Relaxed surfaces of Sc2Ti5O13 (Cmcm)

Miller indices refer to the conventional cell with roughly a = 3.8 Å, b = 10.2 Å, c = 24.4 Å. A slab's termination, or an adsorbate's site, needn't be the most stable one. Unless it was free, the lattice is the bulk crystal's, which may come from another functional.

A (001) slab with CO added as an adsorbate (CO53Sc8Ti20), relaxed in r2SCAN with the first 24 atoms held:
82
Lattice="1.8873 5.1389 0 -7.5492 0 0 0 0 38.1133" pbc="T T F"
O -3.772 0.251 6.214
O 0.003 0.251 6.214
O -3.771 3.205 6.794
O 0.003 3.205 6.794
Ti -5.659 3.753 6.972
Ti -1.885 3.753 6.972
Ti -3.77 1.409 7.698
Ti 0.004 1.409 7.698
O -5.66 1.795 7.66
O -1.885 1.795 7.659
O -5.659 4.622 8.523
O -1.885 4.622 8.523
O -3.775 1.721 9.768
O 0 1.721 9.768
Ti -5.662 5.063 10.383
Ti -1.887 5.063 10.383
O -3.775 4.644 10.45
O 0 4.644 10.45
Sc -3.775 2.821 11.528
Sc 0 2.821 11.528
O -5.662 3.46 11.745
O -1.887 3.46 11.745
O -3.775 0.854 12.178
O 0 0.854 12.178
O -3.774 3.996 13.484
O 0 3.996 13.484
Ti -5.669 4.669 13.477
Ti -1.895 4.67 13.478
O -3.782 0.862 14.765
O -0.007 0.862 14.764
O -5.661 3.472 15.233
O -1.886 3.472 15.233
Sc -3.771 2.818 15.439
Sc 0.003 2.818 15.438
O -3.773 4.684 16.502
O 0.001 4.683 16.502
Ti -5.662 5.051 16.568
Ti -1.888 5.051 16.571
O -3.763 1.718 17.189
O 0.009 1.718 17.188
O -5.661 4.705 18.452
O -1.887 4.706 18.456
Ti -3.767 1.453 19.127
Ti 0.006 1.455 19.123
O -5.653 1.841 19.244
O -1.878 1.841 19.247
O -3.767 3.261 19.947
O 0.006 3.261 19.945
Ti -5.653 3.648 20.06
Ti -1.879 3.65 20.068
O -3.76 0.393 20.735
O 0.016 0.393 20.729
O -5.657 3.387 22.001
O -1.88 3.389 22.007
Ti 0.016 0.047 22.616
Ti -3.758 0.053 22.626
O -5.648 0.436 22.687
O -1.871 0.437 22.686
Sc -5.645 2.295 23.76
Sc -1.879 2.297 23.763
O -3.759 1.637 23.967
O 0.015 1.64 23.977
O -1.865 4.248 24.427
O -5.641 4.251 24.41
Ti -3.746 0.459 25.711
Ti 0.019 0.483 25.675
O -5.639 1.087 25.692
O -1.879 1.089 25.688
O -5.655 4.19 26.964
O -1.859 4.219 27.017
O -3.751 1.606 27.425
O 0.008 1.599 27.372
Sc -5.652 2.204 27.723
Sc -1.867 2.238 27.749
Ti -5.651 4.968 28.672
Ti -1.871 5.022 28.775
O -5.684 0.416 28.876
O -1.838 0.426 28.892
O -5.647 3.378 29.368
O -1.895 3.417 29.417
C -3.787 1.173 30.844
O -3.809 1.733 31.816

A (001) slab with CO added as an adsorbate (CO53Sc8Ti20), relaxed in r2SCAN with the first 24 atoms held:
82
Lattice="1.8873 5.1389 0 -7.5492 0 0 0 0 38.1133" pbc="T T F"
O -3.772 0.251 6.214
O 0.003 0.251 6.214
O -3.771 3.205 6.794
O 0.003 3.205 6.794
Ti -5.659 3.753 6.972
Ti -1.885 3.753 6.972
Ti -3.77 1.409 7.698
Ti 0.004 1.409 7.698
O -5.66 1.795 7.66
O -1.885 1.795 7.659
O -5.659 4.622 8.523
O -1.885 4.622 8.523
O -3.775 1.721 9.768
O 0 1.721 9.768
Ti -5.662 5.063 10.383
Ti -1.887 5.063 10.383
O -3.775 4.644 10.45
O 0 4.644 10.45
Sc -3.775 2.821 11.528
Sc 0 2.821 11.528
O -5.662 3.46 11.745
O -1.887 3.46 11.745
O -3.775 0.854 12.178
O 0 0.854 12.178
O -3.775 4.006 13.475
O 0 4.006 13.475
Ti -5.662 4.659 13.475
Ti -1.888 4.66 13.475
O -3.776 0.853 14.773
O -0.001 0.854 14.772
O -5.661 3.459 15.204
O -1.887 3.459 15.204
Sc -3.774 2.82 15.423
Sc 0 2.821 15.422
O -3.775 4.642 16.501
O -0.001 4.642 16.5
Ti -5.66 5.064 16.565
Ti -1.886 5.064 16.568
O -3.773 1.72 17.183
O 0 1.72 17.182
O -5.664 4.723 18.452
O -1.889 4.724 18.455
Ti -3.777 1.458 19.118
Ti -0.004 1.46 19.116
O -5.66 1.862 19.252
O -1.886 1.861 19.255
O -3.774 3.277 19.941
O 0 3.277 19.94
Ti -5.657 3.679 20.073
Ti -1.883 3.681 20.08
O -3.772 0.414 20.74
O 0.004 0.413 20.735
O -5.662 3.419 22.01
O -1.887 3.422 22.015
Ti -3.774 0.078 22.632
Ti -0.001 0.071 22.623
O -5.661 0.507 22.694
O -1.883 0.508 22.693
Sc -5.656 2.329 23.781
Sc -1.891 2.33 23.781
O -3.774 1.686 23.996
O 0.001 1.69 24.007
O -5.661 4.295 24.409
O -1.883 4.292 24.424
Ti -3.768 0.501 25.72
Ti -0.005 0.526 25.685
O -5.654 1.112 25.707
O -1.892 1.123 25.703
O -5.676 4.224 26.969
O -1.872 4.256 27.021
O -3.765 1.649 27.432
O -0.007 1.64 27.385
Sc -5.665 2.235 27.729
Sc -1.881 2.27 27.756
Ti -5.664 4.998 28.676
Ti -1.883 5.056 28.778
O -5.695 0.435 28.871
O -1.85 0.452 28.896
O -5.646 3.408 29.374
O -1.896 3.452 29.423
C -3.797 1.262 30.802
O -3.814 1.832 31.768

A (001) slab with CO added as an adsorbate (CO53Sc8Ti20), relaxed in r2SCAN with the first 26 atoms held:
82
Lattice="1.8873 5.1389 0 -7.5492 0 0 0 0 38.1133" pbc="T T F"
O -5.659 3.4 6.214
O -1.885 3.4 6.214
O -5.661 0.416 6.688
O -1.886 0.416 6.688
Ti -5.66 4.989 6.883
Ti -1.886 4.989 6.883
Sc -5.66 2.21 7.844
Sc -1.886 2.209 7.844
O -3.773 1.602 8.18
O 0.001 1.602 8.18
O -5.662 4.209 8.608
O -1.888 4.209 8.608
Ti -3.775 0.478 9.895
Ti 0 0.478 9.895
O -5.662 1.133 9.895
O -1.887 1.133 9.895
O -5.662 4.285 11.193
O -1.887 4.285 11.193
O -3.775 1.679 11.626
O 0 1.679 11.626
Sc -5.662 2.318 11.843
Sc -1.887 2.318 11.843
O -5.662 0.495 12.921
O -1.887 0.495 12.921
Ti -3.775 0.076 12.988
Ti 0 0.076 12.988
O -5.662 3.418 13.603
O -1.887 3.418 13.603
O -3.773 0.414 14.874
O 0.001 0.414 14.875
Ti -5.66 3.679 15.536
Ti -1.884 3.678 15.535
O -3.776 3.276 15.674
O -0.001 3.276 15.675
O -5.662 1.861 16.362
O -1.887 1.861 16.361
Ti -3.779 1.459 16.497
Ti -0.004 1.458 16.5
O -5.665 4.724 17.159
O -1.89 4.724 17.157
O -3.774 1.717 18.433
O -0.001 1.716 18.434
Ti -5.663 5.059 19.048
Ti -1.887 5.061 19.044
O -3.776 4.632 19.114
O -0.003 4.631 19.113
Sc -3.777 2.814 20.201
Sc 0.001 2.813 20.201
O -5.663 3.454 20.417
O -1.888 3.454 20.421
O -3.776 0.845 20.835
O -0.003 0.845 20.839
O -3.777 4.011 22.138
O 0 4.009 22.137
Ti -5.665 4.649 22.138
Ti -1.888 4.641 22.124
O -3.774 0.886 23.416
O -0.005 0.875 23.43
O -1.886 3.466 23.846
O -5.664 3.459 23.857
Sc -3.775 2.845 24.137
Sc -0.001 2.834 24.142
O -3.775 4.692 25.137
O -0.003 4.688 25.137
Ti -5.66 5.122 25.193
Ti -1.882 5.137 25.152
O -3.772 1.701 25.888
O 0 1.692 25.896
O -1.887 4.567 27.029
O -5.669 4.562 27.073
Ti -3.777 1.317 27.931
Ti -0.002 1.301 27.944
O -5.662 1.707 27.97
O -1.886 1.689 27.972
Ti -1.884 3.667 28.549
Ti -5.663 3.654 28.636
O -3.761 3.132 28.754
O -0.016 3.137 28.762
O -3.788 0.145 29.383
O 0.02 0.164 29.417
C -5.667 2.584 30.886
O -5.676 2.078 31.887
